Relaxed structures from a DFT study of Al on Si's site at the C core of the basal 30° Shockley partial in SiC (P63mc)

They can include metastable forms and reference structures, such as a clean host or a free molecule. Learned potentials proposed many of the starting structures, and made any amorphous part.

The defect in the dipole's cell (AlC448Si447, net moment 1 μB), relaxed in r2SCAN:
896
Lattice="19.1785 -20.1684 -0.681 18.2296 20.1684 0.7312 0 0 12.3107" pbc="T T T"
Si 20.817 -2.198 0.13
C 15.393 -0.327 0.079
C 17.272 -17.956 0.194
Si 20.84 -17.333 0.2
C 20.896 -5.352 0.24
Si 19.105 -4.728 0.225
C 19.051 -2.832 0.154
C 24.432 -2.799 0.183
Si 15.489 -2.217 0.185
Si 26.209 -2.136 0.196
C 15.554 -15.434 0.286
C 20.891 -15.442 0.252
Si 19.117 -14.809 0.261
C 19.143 -12.913 0.291
C 24.502 -12.922 0.318
Si 15.586 -12.288 0.324
Si 20.928 -12.289 0.293
C 15.593 -10.403 0.323
C 20.933 -10.397 0.303
Si 17.37 -9.771 0.301
Si 22.715 -9.761 0.324
C 17.362 -7.878 0.282
C 22.706 -7.859 0.317
Si 15.582 -7.26 0.295
Si 20.919 -7.243 0.282
C 15.561 -5.374 0.266
Si 13.781 -4.754 0.304
Si 24.473 -4.695 0.277
C 13.738 -2.859 0.263
Si 10.225 -2.334 0.309
C 13.807 -12.903 0.363
C 10.258 -10.392 0.424
C 26.289 -10.399 0.386
Si 12.037 -9.775 0.372
C 12.033 -7.892 0.351
Si 10.252 -7.288 0.412
Si 26.285 -7.209 0.393
C 10.246 -5.414 0.413
C 26.281 -5.297 0.358
Si 28.072 -9.764 0.453
C 28.067 -7.852 0.478
Si 8.472 -4.788 0.493
Si 29.896 -4.697 0.544
C 8.47 -2.906 0.534
C 31.674 -5.348 0.597
C 29.941 -2.8 0.604
C 3.22 -2.846 0.668
Si 5 -2.226 0.653
Si 31.754 -2.19 0.691
Al 8.635 0.271 0.661
C 5.081 -0.332 0.757
C 31.881 -0.296 0.838
Si 3.331 0.311 0.783
Si 35.423 0.322 0.84
Si 30.143 0.345 0.91
C 3.431 2.201 0.881
C 8.882 2.2 1.04
C 30.204 2.243 1.025
Si 7.071 2.796 0.964
Si 33.742 2.846 0.962
C 7.091 4.697 1.006
Si 5.306 5.342 0.971
Si 7.113 7.865 1.044
Si 28.481 2.972 1.141
Si 10.698 5.307 1.131
Si 32.019 5.375 1.069
C 10.692 7.22 1.128
C 28.492 4.827 1.162
Si 26.711 5.42 1.239
C 26.71 7.297 1.23
Si 12.474 7.858 1.208
Si 28.489 7.904 1.17
C 12.466 9.758 1.217
Si 24.927 10.397 1.225
C 24.928 12.277 1.22
Si 12.473 12.926 1.249
C 24.999 2.253 1.314
C 12.498 4.69 1.261
C 23.183 4.753 1.321
Si 16.078 5.352 1.327
Si 21.405 5.373 1.341
C 16.053 7.248 1.284
C 21.385 7.264 1.308
Si 17.829 7.877 1.304
Si 23.155 7.896 1.283
C 17.819 9.766 1.292
C 23.15 9.775 1.264
Si 14.25 10.393 1.262
Si 19.597 10.399 1.292
C 14.254 12.293 1.283
C 19.604 12.292 1.299
Si 17.828 12.916 1.308
Si 23.157 12.905 1.268
C 17.853 14.805 1.34
C 23.172 14.785 1.3
Si 16.082 15.44 1.34
Si 21.409 15.429 1.337
Si 25.074 0.353 1.436
C 14.34 2.194 1.42
C 19.707 2.217 1.426
Si 12.525 2.795 1.358
Si 17.919 2.839 1.425
Si 23.224 2.865 1.37
C 17.866 4.727 1.357
C 16.133 17.335 1.401
Si 17.923 17.964 1.419
C 23.342 -0.296 1.524
Si 19.807 0.322 1.531
C 18.004 19.86 1.499
C 18.058 -0.32 1.57
Si 14.445 0.303 1.588
C 19.933 -17.958 1.724
Si 18.169 -17.328 1.741
C 16.391 -2.844 1.724
C 21.729 -2.821 1.692
Si 18.149 -2.209 1.68
Si 23.501 -2.18 1.687
C 12.64 -0.345 1.673
C 18.218 -15.438 1.795
Si 16.449 -14.805 1.824
Si 21.795 -14.813 1.801
C 21.82 -12.914 1.83
Si 18.254 -12.289 1.834
C 18.261 -10.401 1.838
Si 20.04 -9.767 1.838
C 14.694 -7.879 1.843
C 20.031 -7.87 1.823
Si 18.248 -7.252 1.814
C 18.225 -5.363 1.776
C 23.581 -5.333 1.818
Si 16.44 -4.738 1.786
Si 21.782 -4.717 1.773
C 27.207 -2.719 1.815
Si 12.818 -2.229 1.791
C 16.473 -12.912 1.854
Si 12.925 -12.275 1.912
Si 23.608 -12.291 1.854
C 12.929 -10.397 1.903
C 23.611 -10.394 1.87
Si 14.703 -9.771 1.864
Si 25.395 -9.757 1.916
C 25.388 -7.845 1.921
Si 12.912 -7.265 1.878
Si 23.598 -7.228 1.861
C 12.891 -5.376 1.858
Si 11.109 -4.756 1.934
Si 27.191 -4.652 1.904
C 11.055 -2.821 1.929
Si 9.365 -9.776 1.971
C 9.362 -7.9 1.957
Si 7.588 -7.279 2.019
Si 28.966 -7.221 2.035
C 7.595 -5.404 2.042
C 28.976 -5.315 2.052
Si 5.834 -4.754 2.105
Si 7.646 -2.248 2.132
Si 29.052 -2.158 2.144
Si 32.582 -4.72 2.161
C 5.867 -2.865 2.168
C 32.633 -2.823 2.229
Si 2.348 -2.209 2.219
Si 34.433 -2.2 2.268
C 7.761 -0.387 2.286
C 2.421 -0.314 2.299
Si 0.669 0.319 2.32
Si 6.014 0.284 2.309
Si 27.636 0.55 2.347
C 34.522 -0.305 2.367
Si 32.764 0.33 2.403
Si 4.348 2.822 2.439
C 29.275 -0.292 2.455
C 6.126 2.178 2.459
C 32.847 2.22 2.496
C 4.396 4.716 2.493
Si 9.78 2.758 2.636
Si 31.094 2.862 2.566
C 9.799 4.672 2.647
C 31.127 4.751 2.614
Si 8.005 5.32 2.57
C 8.009 7.231 2.59
C 27.621 2.369 2.704
Si 29.372 5.418 2.693
C 29.378 7.296 2.701
Si 9.795 7.856 2.658
C 9.788 9.761 2.682
Si 11.571 10.397 2.747
Si 25.853 2.918 2.824
C 25.829 4.791 2.797
Si 13.396 5.334 2.802
Si 24.055 5.397 2.843
C 13.376 7.236 2.763
C 18.722 7.256 2.85
C 24.044 7.281 2.819
Si 15.155 7.869 2.811
Si 20.494 7.884 2.845
Si 25.819 7.902 2.775
C 15.145 9.762 2.807
C 20.486 9.77 2.829
C 25.816 9.776 2.756
Si 16.926 10.396 2.829
Si 22.262 10.401 2.808
C 11.57 12.304 2.773
C 16.933 12.293 2.843
C 22.267 12.288 2.81
Si 15.154 12.917 2.831
Si 20.495 12.914 2.839
C 11.608 2.148 2.899
C 22.357 2.23 2.928
Si 15.24 2.827 2.948
C 15.192 4.716 2.867
C 20.528 4.736 2.892
Si 18.746 5.362 2.889
C 15.179 14.81 2.863
C 20.516 14.801 2.871
Si 18.749 15.436 2.889
C 18.795 17.33 2.948
C 26.054 -0.246 2.989
Si 22.446 0.336 3.044
C 17.038 2.207 2.972
Si 20.578 2.848 2.95
C 15.397 -0.332 3.12
C 20.699 -0.31 3.089
Si 17.147 0.312 3.082
C 19.049 -2.833 3.233
Si 15.487 -2.221 3.248
Si 20.814 -2.198 3.209
C 17.272 -17.956 3.271
Si 20.837 -17.331 3.276
C 20.889 -15.44 3.33
Si 19.115 -14.808 3.339
C 15.561 -5.374 3.339
C 20.895 -5.352 3.319
Si 19.104 -4.728 3.304
C 13.736 -2.863 3.317
C 24.448 -2.786 3.26
Si 26.237 -2.116 3.28
Si 11.778 0.266 3.286
C 15.555 -15.433 3.363
C 13.808 -12.903 3.44
C 19.142 -12.912 3.369
C 24.501 -12.92 3.395
Si 15.587 -12.288 3.4
Si 20.927 -12.288 3.37
C 15.593 -10.403 3.397
C 20.933 -10.397 3.38
Si 12.037 -9.775 3.448
Si 17.37 -9.771 3.377
Si 22.715 -9.762 3.402
C 12.033 -7.893 3.428
C 17.362 -7.878 3.358
C 22.706 -7.861 3.395
Si 15.582 -7.26 3.372
Si 20.918 -7.243 3.361
C 26.283 -5.297 3.434
Si 13.781 -4.755 3.375
Si 24.479 -4.688 3.354
C 10.257 -10.39 3.502
C 26.289 -10.399 3.465
Si 28.072 -9.764 3.531
Si 10.253 -7.288 3.479
Si 26.286 -7.209 3.47
C 10.247 -5.417 3.483
C 28.067 -7.852 3.555
Si 8.474 -4.793 3.581
Si 29.894 -4.698 3.627
C 8.472 -2.924 3.646
Si 10.22 -2.311 3.587
C 31.673 -5.348 3.676
C 3.216 -2.846 3.742
C 29.937 -2.801 3.694
Si 4.993 -2.22 3.725
Si 31.749 -2.186 3.775
C 5.062 -0.326 3.814
Si 3.32 0.314 3.847
C 31.862 -0.292 3.934
Si 8.572 0.264 3.858
Si 35.424 0.322 3.918
Si 30.103 0.353 4.005
C 3.427 2.205 3.956
Si 7.038 2.807 4.035
Si 33.742 2.847 4.039
Si 5.302 5.346 4.048
C 8.814 2.145 4.1
C 30.206 2.241 4.109
C 7.084 4.701 4.084
Si 32.02 5.375 4.146
Si 7.112 7.865 4.123
C 10.208 -0.503 4.155
Si 28.476 2.928 4.228
C 28.488 4.803 4.244
Si 10.703 5.312 4.207
C 10.694 7.224 4.208
Si 28.488 7.906 4.248
C 12.506 4.696 4.333
Si 26.713 5.415 4.317
C 26.711 7.294 4.308
Si 12.475 7.859 4.287
C 12.467 9.759 4.295
C 23.15 9.775 4.342
Si 14.25 10.393 4.34
Si 24.927 10.398 4.302
C 24.928 12.279 4.296
Si 12.473 12.926 4.327
Si 23.158 12.907 4.344
C 24.999 2.262 4.388
Si 12.539 2.803 4.425
Si 23.225 2.866 4.445
C 17.865 4.726 4.435
C 23.183 4.754 4.398
Si 16.077 5.351 4.405
Si 21.405 5.373 4.418
C 16.053 7.247 4.362
C 21.385 7.265 4.386
Si 17.829 7.877 4.382
Si 23.155 7.896 4.36
C 17.819 9.766 4.37
Si 19.597 10.399 4.37
C 14.254 12.294 4.36
C 19.603 12.292 4.377
Si 17.828 12.916 4.387
C 17.853 14.805 4.418
C 23.172 14.789 4.374
Si 16.082 15.439 4.418
Si 21.409 15.43 4.413
Si 25.113 0.37 4.496
C 14.359 2.195 4.492
C 19.704 2.216 4.504
Si 17.916 2.836 4.503
C 16.133 17.335 4.479
Si 17.923 17.965 4.497
C 18.04 -0.319 4.648
C 23.363 -0.288 4.585
Si 19.796 0.321 4.61
C 18.004 19.86 4.578
C 12.843 -0.364 4.734
Si 14.534 0.301 4.653
C 19.934 -17.959 4.802
Si 18.169 -17.328 4.819
Si 21.784 -4.715 4.849
C 16.381 -2.841 4.801
C 21.733 -2.819 4.766
Si 18.142 -2.208 4.757
Si 23.506 -2.173 4.759
C 18.217 -15.438 4.873
Si 16.448 -14.805 4.902
Si 21.791 -14.81 4.879
C 16.472 -12.911 4.931
C 21.819 -12.912 4.908
Si 18.253 -12.289 4.912
Si 23.608 -12.292 4.932
C 18.26 -10.4 4.916
C 23.611 -10.394 4.949
Si 14.708 -9.777 4.942
Si 20.039 -9.767 4.916
C 14.706 -7.893 4.92
C 20.03 -7.87 4.901
Si 18.246 -7.252 4.891
Si 23.598 -7.228 4.937
C 12.927 -5.418 4.936
C 18.221 -5.363 4.854
C 23.583 -5.333 4.892
Si 16.436 -4.737 4.864
C 27.198 -2.729 4.897
Si 12.871 -2.258 4.867
Si 12.926 -12.275 4.989
C 12.93 -10.397 4.981
Si 9.366 -9.773 5.049
Si 25.395 -9.757 4.994
C 9.365 -7.893 5.034
C 25.389 -7.844 4.998
Si 12.93 -7.286 4.955
Si 11.153 -4.838 5.007
Si 27.189 -4.656 4.982
C 11.166 -3.008 5.003
Si 7.587 -7.281 5.097
Si 28.965 -7.222 5.113
C 7.588 -5.409 5.121
C 28.974 -5.319 5.13
Si 5.828 -4.757 5.182
Si 32.584 -4.722 5.238
C 5.842 -2.87 5.245
Si 7.6 -2.248 5.199
Si 29.023 -2.146 5.223
C 32.638 -2.826 5.304
Si 2.352 -2.208 5.297
Si 34.435 -2.2 5.345
C 7.611 -0.356 5.319
C 2.431 -0.312 5.38
C 34.529 -0.305 5.443
Si 0.673 0.319 5.4
Si 5.925 0.303 5.381
C 29.163 -0.261 5.516
Si 32.776 0.332 5.472
C 6.101 2.191 5.537
Si 4.335 2.833 5.517
C 32.851 2.222 5.574
Si 31.098 2.864 5.64
C 4.389 4.723 5.571
Si 8.005 5.314 5.643
Si 9.799 2.744 5.694
C 9.8 4.659 5.71
C 31.129 4.752 5.691
C 8.01 7.226 5.667
Si 9.795 7.855 5.736
C 27.592 2.373 5.778
Si 29.373 5.421 5.762
C 13.376 7.233 5.842
C 29.379 7.296 5.776
C 9.788 9.761 5.76
C 25.817 9.777 5.833
Si 11.57 10.396 5.825
C 10.245 -0.515 5.896
Si 25.838 2.929 5.899
C 15.192 4.716 5.948
C 25.823 4.798 5.876
Si 13.396 5.331 5.882
Si 24.052 5.4 5.921
C 18.722 7.256 5.927
C 24.043 7.284 5.897
Si 15.155 7.868 5.889
Si 20.495 7.884 5.923
Si 25.819 7.903 5.852
C 15.145 9.761 5.885
C 20.487 9.77 5.907
Si 16.926 10.395 5.907
Si 22.263 10.401 5.886
C 11.57 12.304 5.851
C 16.932 12.292 5.92
C 22.268 12.29 5.887
Si 15.154 12.917 5.909
Si 20.496 12.915 5.916
C 15.18 14.809 5.941
C 20.517 14.802 5.949
C 25.948 -0.284 6.045
C 11.64 2.157 5.954
C 22.361 2.23 6.005
Si 15.238 2.826 6.028
Si 20.579 2.847 6.027
C 20.529 4.736 5.969
Si 18.747 5.362 5.966
Si 18.75 15.437 5.967
C 18.797 17.331 6.026
Si 22.457 0.336 6.111
Si 27.591 0.554 6.141
C 17.037 2.208 6.054
C 15.397 -0.329 6.231
C 20.707 -0.31 6.162
Si 11.869 0.267 6.189
Si 17.146 0.313 6.179
C 17.272 -17.956 6.35
C 19.051 -2.832 6.308
C 24.432 -2.799 6.339
Si 15.492 -2.218 6.338
Si 20.817 -2.198 6.285
Si 20.837 -17.332 6.356
C 15.554 -15.434 6.441
C 20.889 -15.441 6.408
Si 19.116 -14.808 6.417
C 19.143 -12.912 6.446
Si 20.927 -12.289 6.448
C 17.363 -7.879 6.437
Si 15.583 -7.261 6.45
Si 20.919 -7.243 6.438
C 15.563 -5.375 6.42
C 20.896 -5.352 6.395
Si 19.105 -4.728 6.38
Si 24.473 -4.694 6.433
C 13.743 -2.863 6.416
Si 26.209 -2.136 6.351
C 13.807 -12.903 6.518
C 24.503 -12.925 6.473
Si 15.586 -12.288 6.479
C 15.594 -10.403 6.478
C 20.933 -10.397 6.458
C 26.289 -10.401 6.542
Si 12.038 -9.776 6.527
Si 17.37 -9.772 6.456
Si 22.715 -9.761 6.48
C 12.034 -7.894 6.506
C 22.706 -7.859 6.473
Si 26.285 -7.209 6.548
C 26.281 -5.297 6.514
Si 13.783 -4.757 6.457
Si 10.249 -2.321 6.477
C 10.258 -10.392 6.579
Si 28.071 -9.764 6.609
C 28.067 -7.852 6.634
Si 10.253 -7.289 6.566
C 10.249 -5.418 6.566
Si 8.479 -4.789 6.645
Si 29.896 -4.697 6.699
C 8.488 -2.912 6.685
C 31.674 -5.348 6.753
C 3.219 -2.845 6.824
C 29.941 -2.8 6.759
Si 4.997 -2.222 6.808
Si 31.754 -2.19 6.846
Si 8.668 0.249 6.751
C 5.071 -0.328 6.916
Si 3.325 0.313 6.941
C 31.881 -0.296 6.993
Si 35.422 0.322 6.997
C 3.427 2.203 7.037
Si 30.143 0.345 7.066
Si 7.054 2.788 7.103
Si 33.741 2.846 7.118
Si 5.306 5.339 7.125
C 8.852 2.116 7.155
C 30.204 2.243 7.18
C 7.093 4.687 7.159
Si 32.019 5.375 7.224
Si 7.114 7.863 7.2
Si 28.481 2.972 7.297
C 28.492 4.827 7.317
Si 10.7 5.3 7.283
C 10.692 7.215 7.284
Si 28.489 7.903 7.325
C 12.501 4.688 7.415
Si 26.711 5.42 7.394
C 16.054 7.248 7.439
C 26.71 7.297 7.385
Si 12.474 7.857 7.364
Si 23.154 7.895 7.438
C 12.466 9.757 7.373
C 17.819 9.766 7.448
C 23.15 9.774 7.419
Si 14.25 10.392 7.418
Si 19.597 10.399 7.447
Si 24.926 10.396 7.38
C 14.254 12.293 7.438
C 24.928 12.277 7.374
Si 12.473 12.926 7.405
Si 23.158 12.907 7.423
C 24.999 2.253 7.47
Si 12.528 2.79 7.505
Si 23.224 2.865 7.525
C 17.867 4.727 7.512
C 23.183 4.753 7.476
Si 16.079 5.352 7.482
Si 21.405 5.372 7.497
C 21.385 7.264 7.464
Si 17.829 7.877 7.459
C 19.603 12.292 7.455
Si 17.828 12.916 7.464
C 17.853 14.805 7.496
C 23.173 14.789 7.454
Si 16.081 15.44 7.495
Si 21.41 15.43 7.493
Si 25.073 0.353 7.591
C 14.344 2.192 7.574
C 19.707 2.216 7.581
Si 17.92 2.838 7.579
C 16.132 17.335 7.557
Si 17.922 17.965 7.575
C 18.059 -0.321 7.724
C 23.342 -0.296 7.679
Si 14.458 0.3 7.743
Si 19.807 0.322 7.686
C 18.003 19.86 7.657
C 21.729 -2.821 7.847
Si 18.15 -2.209 7.835
Si 23.501 -2.18 7.842
C 12.674 -0.354 7.827
C 19.935 -17.959 7.881
Si 18.17 -17.328 7.897
C 18.225 -5.364 7.931
Si 16.442 -4.739 7.941
Si 21.782 -4.717 7.928
C 16.393 -2.845 7.879
Si 12.832 -2.237 7.946
C 18.218 -15.439 7.95
Si 16.449 -14.805 7.98
Si 21.796 -14.815 7.956
C 16.473 -12.912 8.009
C 21.821 -12.916 7.985
Si 18.254 -12.29 7.99
Si 23.609 -12.293 8.009
C 18.261 -10.401 7.994
C 23.611 -10.395 8.026
Si 14.704 -9.772 8.019
Si 20.04 -9.767 7.994
C 14.696 -7.882 7.998
C 20.031 -7.871 7.979
Si 12.915 -7.269 8.033
Si 18.248 -7.252 7.969
Si 23.598 -7.229 8.016
C 12.897 -5.383 8.013
C 23.581 -5.333 7.974
C 27.207 -2.719 7.971
Si 12.926 -12.276 8.067
C 12.929 -10.398 8.058
Si 9.365 -9.777 8.126
Si 25.394 -9.758 8.071
C 9.363 -7.902 8.111
C 25.388 -7.846 8.076
Si 11.117 -4.767 8.085
Si 27.191 -4.652 8.059
C 11.075 -2.846 8.081
Si 7.589 -7.282 8.172
Si 28.966 -7.221 8.19
C 7.597 -5.408 8.193
C 28.976 -5.315 8.207
Si 5.838 -4.754 8.258
Si 32.582 -4.72 8.316
C 5.877 -2.86 8.318
Si 7.666 -2.263 8.264
Si 29.052 -2.158 8.299
C 7.832 -0.371 8.342
C 32.633 -2.823 8.384
Si 2.349 -2.209 8.374
Si 34.432 -2.2 8.424
Si 6.033 0.284 8.438
C 2.424 -0.314 8.458
C 34.522 -0.305 8.524
Si 0.67 0.32 8.478
Si 27.636 0.55 8.502
C 29.275 -0.292 8.61
Si 32.763 0.331 8.559
C 6.132 2.173 8.611
Si 4.35 2.819 8.593
C 4.398 4.713 8.648
C 32.847 2.22 8.652
Si 31.094 2.862 8.721
Si 8.004 5.31 8.722
C 8.01 7.223 8.745
Si 9.786 2.727 8.784
C 9.795 4.647 8.788
C 31.127 4.751 8.769
Si 29.372 5.418 8.848
Si 9.794 7.854 8.812
C 9.788 9.759 8.837
C 27.621 2.369 8.86
C 13.377 7.234 8.917
C 29.378 7.295 8.857
Si 25.819 7.902 8.93
C 25.816 9.775 8.911
Si 11.57 10.396 8.902
C 11.57 12.303 8.929
C 11.615 2.137 9.046
Si 25.853 2.918 8.979
C 15.193 4.716 9.022
C 20.528 4.736 9.047
C 25.828 4.791 8.952
Si 13.398 5.333 8.955
Si 18.747 5.362 9.044
Si 24.055 5.396 8.999
C 18.722 7.256 9.005
C 24.044 7.281 8.975
Si 15.156 7.868 8.966
Si 20.494 7.884 9.001
C 15.145 9.761 8.963
C 20.486 9.77 8.984
Si 16.926 10.396 8.984
Si 22.262 10.401 8.963
C 16.932 12.292 8.998
C 22.267 12.288 8.964
Si 15.153 12.917 8.987
Si 20.495 12.914 8.994
C 15.179 14.809 9.019
C 20.516 14.801 9.026
Si 18.749 15.436 9.044
C 26.054 -0.246 9.144
C 17.04 2.207 9.128
C 22.357 2.23 9.084
Si 15.242 2.827 9.101
Si 20.578 2.848 9.106
C 18.796 17.33 9.103
C 20.699 -0.31 9.245
Si 17.152 0.312 9.238
Si 22.446 0.336 9.2
C 15.406 -0.333 9.278
C 17.272 -17.956 9.427
Si 20.842 -17.334 9.432
C 19.049 -2.833 9.389
C 24.448 -2.786 9.415
Si 15.493 -2.221 9.405
Si 20.814 -2.198 9.365
Si 26.236 -2.116 9.435
Si 11.81 0.255 9.413
C 15.555 -15.434 9.518
C 20.892 -15.443 9.485
Si 19.117 -14.809 9.494
C 19.143 -12.913 9.524
Si 20.928 -12.29 9.526
C 20.933 -10.398 9.536
Si 17.37 -9.772 9.533
C 17.363 -7.879 9.513
Si 15.584 -7.261 9.527
Si 20.918 -7.243 9.516
C 15.564 -5.375 9.495
C 20.895 -5.352 9.474
Si 13.784 -4.759 9.531
Si 19.104 -4.728 9.459
Si 24.479 -4.688 9.51
C 13.744 -2.867 9.475
C 13.808 -12.903 9.595
C 24.502 -12.924 9.55
Si 15.587 -12.288 9.555
C 15.594 -10.404 9.553
C 26.289 -10.401 9.619
Si 12.038 -9.777 9.604
Si 22.715 -9.762 9.558
C 12.035 -7.895 9.583
C 22.706 -7.861 9.551
Si 10.254 -7.293 9.634
Si 26.285 -7.209 9.625
C 10.25 -5.423 9.637
C 26.283 -5.297 9.59
C 10.258 -10.391 9.657
Si 28.072 -9.765 9.686
C 28.067 -7.852 9.71
Si 8.477 -4.803 9.73
Si 10.233 -2.34 9.71
C 31.673 -5.348 9.831
Si 29.894 -4.698 9.782
C 8.48 -2.937 9.785
C 29.936 -2.801 9.849
C 3.221 -2.846 9.895
Si 5.002 -2.226 9.876
Si 31.749 -2.186 9.931
C 5.094 -0.332 9.958
Si 8.609 0.246 9.978
Si 3.335 0.312 10.002
C 31.861 -0.292 10.089
Si 35.424 0.322 10.074
C 3.436 2.201 10.113
C 10.248 -0.531 10.249
Si 30.103 0.353 10.161
Si 7.049 2.796 10.19
Si 33.742 2.847 10.195
C 7.089 4.692 10.239
Si 5.306 5.341 10.204
C 8.826 2.127 10.255
C 30.206 2.241 10.265
Si 32.02 5.375 10.301
Si 7.113 7.863 10.277
Si 28.476 2.928 10.383
C 28.487 4.803 10.399
Si 10.703 5.305 10.356
C 10.693 7.219 10.358
Si 12.475 7.857 10.44
Si 28.488 7.905 10.404
C 24.999 2.262 10.544
C 12.506 4.693 10.485
Si 26.713 5.415 10.473
C 16.053 7.247 10.517
C 21.385 7.265 10.541
C 26.711 7.294 10.463
Si 17.829 7.877 10.537
Si 23.155 7.896 10.515
C 12.466 9.757 10.45
C 17.819 9.766 10.525
C 23.15 9.775 10.497
Si 14.25 10.392 10.495
Si 19.597 10.399 10.525
Si 24.927 10.397 10.457
C 14.254 12.293 10.516
C 19.604 12.292 10.532
C 24.929 12.279 10.451
Si 12.473 12.925 10.482
Si 17.828 12.916 10.542
Si 23.158 12.905 10.498
C 23.173 14.787 10.526
C 14.361 2.196 10.646
Si 12.541 2.802 10.574
Si 23.225 2.866 10.6
C 17.865 4.726 10.591
C 23.183 4.754 10.553
Si 16.077 5.35 10.56
Si 21.405 5.373 10.574
C 17.853 14.805 10.574
Si 16.082 15.439 10.573
Si 21.41 15.43 10.568
C 16.134 17.335 10.634
C 23.363 -0.288 10.74
Si 25.113 0.37 10.652
C 19.704 2.216 10.66
Si 17.916 2.837 10.658
Si 17.924 17.964 10.653
C 18.005 19.859 10.734
C 18.041 -0.319 10.806
Si 14.544 0.305 10.808
Si 19.797 0.321 10.767
C 21.733 -2.819 10.922
Si 18.143 -2.208 10.914
Si 23.506 -2.173 10.915
C 12.853 -0.361 10.881
C 19.938 -17.96 10.957
Si 18.171 -17.33 10.975
C 18.219 -15.439 11.028
Si 21.795 -14.813 11.035
Si 18.246 -7.252 11.047
C 18.222 -5.363 11.01
C 23.583 -5.333 11.048
Si 16.436 -4.736 11.02
Si 21.784 -4.715 11.005
C 16.382 -2.841 10.959
Si 12.874 -2.259 11.022
Si 16.449 -14.805 11.057
C 16.472 -12.912 11.087
C 21.82 -12.914 11.063
Si 12.926 -12.275 11.144
Si 18.254 -12.29 11.067
Si 23.608 -12.292 11.087
C 12.93 -10.397 11.137
C 18.26 -10.401 11.072
C 23.611 -10.394 11.104
Si 14.709 -9.777 11.097
Si 20.039 -9.767 11.071
Si 25.395 -9.757 11.148
C 14.706 -7.894 11.076
C 20.03 -7.871 11.056
Si 12.931 -7.288 11.111
Si 23.598 -7.229 11.092
C 12.929 -5.42 11.092
Si 27.189 -4.656 11.137
C 11.168 -3.015 11.15
C 27.198 -2.729 11.052
Si 9.366 -9.773 11.205
C 9.365 -7.893 11.19
C 25.389 -7.845 11.153
Si 11.154 -4.847 11.163
Si 7.588 -7.282 11.253
Si 28.966 -7.223 11.268
C 7.589 -5.41 11.275
C 28.974 -5.319 11.286
Si 5.825 -4.765 11.337
Si 7.6 -2.275 11.33
Si 32.584 -4.722 11.393
C 5.839 -2.883 11.398
Si 29.023 -2.146 11.378
C 7.625 -0.419 11.38
C 32.638 -2.826 11.459
Si 2.356 -2.209 11.451
Si 34.435 -2.2 11.5
C 2.441 -0.314 11.532
Si 5.956 0.295 11.544
C 34.529 -0.305 11.598
Si 0.678 0.318 11.553
Si 32.775 0.332 11.627
C 29.163 -0.261 11.671
C 6.123 2.181 11.699
C 32.85 2.222 11.729
Si 4.347 2.826 11.676
C 4.395 4.718 11.727
Si 31.098 2.864 11.795
C 31.129 4.752 11.846
Si 8.007 5.315 11.8
C 8.01 7.227 11.822
C 10.303 -0.566 11.873
C 27.592 2.373 11.933
Si 9.8 2.754 11.867
C 9.804 4.668 11.86
Si 29.373 5.421 11.917
C 29.379 7.296 11.931
Si 9.795 7.854 11.889
C 9.788 9.76 11.914
C 25.823 4.798 12.031
Si 13.394 5.33 12.037
C 13.375 7.233 11.996
Si 15.154 7.868 12.045
Si 25.819 7.903 12.007
C 15.145 9.761 12.04
C 25.817 9.777 11.989
Si 11.571 10.396 11.98
Si 22.263 10.401 12.041
C 11.57 12.303 12.006
C 22.268 12.29 12.042
C 11.643 2.168 12.108
Si 25.838 2.929 12.054
C 15.19 4.716 12.103
C 20.529 4.736 12.125
Si 18.747 5.362 12.121
Si 24.052 5.4 12.076
C 18.722 7.256 12.082
C 24.043 7.284 12.052
Si 20.495 7.884 12.078
C 20.487 9.77 12.062
Si 16.926 10.395 12.062
C 16.932 12.292 12.076
Si 15.154 12.917 12.064
Si 20.496 12.914 12.071
C 15.18 14.808 12.096
C 20.518 14.801 12.103
Si 18.751 15.437 12.122
C 25.948 -0.284 12.201
C 17.036 2.208 12.21
C 22.36 2.23 12.161
Si 15.237 2.827 12.184
Si 20.579 2.848 12.183
C 18.799 17.331 12.181
C 20.707 -0.31 12.318
Si 11.871 0.291 12.33
Si 17.145 0.314 12.337
Si 22.457 0.336 12.267
Si 27.59 0.554 12.296
